Relaxed point defects in WB3 (R-3m)

Each is one defect in a periodic cell, named by the atoms that it adds and removes. Nearby atoms may have rearranged, and its site needn't be the most stable one. Unless it was free, the lattice is the bulk crystal's, which may come from another functional.

Cr in place of one W atom (B72CrW23, net moment 0.9 μB), relaxed in r2SCAN:
96
Lattice="0 0 -9.3782 5.1966 9.0009 0 5.1966 -9.0009 0" pbc="T T T"
B 3.475 -6.016 -9.371
B 6.918 -6.016 -9.371
B 1.724 -2.983 -9.371
B 8.669 -2.983 -9.371
B 3.445 -0.001 -9.371
B 6.948 -0.001 -9.371
B 1.714 0.002 -9.34
B 8.679 0.002 -9.34
B 0.858 1.483 -9.34
B 9.535 1.483 -9.34
B 4.341 7.516 -9.34
B 6.052 7.516 -9.34
W 2.601 -4.499 -7.825
W 7.793 -4.499 -7.825
W 5.197 -3 -7.81
Cr 0 0 -7.772
W 5.197 -0.003 -7.825
W 2.613 1.509 -7.802
W 7.78 1.509 -7.802
W 5.197 5.984 -7.802
B 4.344 -7.514 -6.279
B 6.049 -7.514 -6.279
B 3.477 -6 -6.261
B 6.917 -6 -6.261
B 4.326 -4.508 -6.253
B 6.068 -4.508 -6.253
B 1.739 -2.99 -6.261
B 3.455 -3.001 -6.253
B 6.938 -3.001 -6.253
B 8.654 -2.99 -6.261
B 0.861 -1.481 -6.279
B 4.326 -1.492 -6.253
B 6.067 -1.492 -6.253
B 9.532 -1.481 -6.279
B 1.713 -0.005 -6.279
B 3.459 -0.011 -6.261
B 6.934 -0.011 -6.261
B 8.68 -0.005 -6.279
B 4.34 1.498 -6.252
B 6.053 1.498 -6.252
B 3.468 3.01 -6.252
B 6.926 3.01 -6.252
B 4.324 4.493 -6.252
B 6.069 4.493 -6.252
W 5.197 -6.007 -4.688
W 5.197 -3 -4.701
W 2.593 -1.497 -4.688
W 7.8 -1.497 -4.688
W 2.593 1.497 -4.707
W 7.8 1.497 -4.707
W 5.197 3 -4.683
W 5.197 6.007 -4.707
B 4.327 -4.495 -3.127
B 6.066 -4.495 -3.127
B 3.467 -3.006 -3.127
B 6.926 -3.006 -3.127
B 4.337 -1.5 -3.127
B 6.057 -1.5 -3.127
B 1.728 0.008 -3.127
B 3.468 0.008 -3.126
B 6.926 0.008 -3.126
B 8.666 0.008 -3.127
B 0.871 1.492 -3.127
B 4.325 1.492 -3.128
B 6.068 1.492 -3.128
B 9.522 1.492 -3.127
B 1.74 2.999 -3.126
B 3.455 3 -3.128
B 6.938 3 -3.128
B 8.653 2.999 -3.126
B 4.326 4.509 -3.128
B 6.067 4.509 -3.128
B 3.47 5.994 -3.126
B 6.924 5.994 -3.126
B 4.34 7.501 -3.127
B 6.053 7.501 -3.127
W 5.197 -6.009 -1.562
W 2.599 -4.5 -1.558
W 2.591 -1.496 -1.562
W 7.802 -1.496 -1.562
W 0 0 -1.577
W 5.197 -0.001 -1.558
W 5.197 3 -1.573
W 2.598 4.501 -1.558
B 4.339 -4.503 -0.001
B 6.054 -4.503 -0.001
B 3.467 -2.992 -0.001
B 6.927 -2.992 -0.001
B 4.324 -1.506 -0.001
B 6.069 -1.506 -0.001
B 4.324 1.506 -0.002
B 6.069 1.506 -0.002
B 3.467 2.992 -0.002
B 6.927 2.992 -0.002
B 4.339 4.503 -0.002
B 6.054 4.503 -0.002
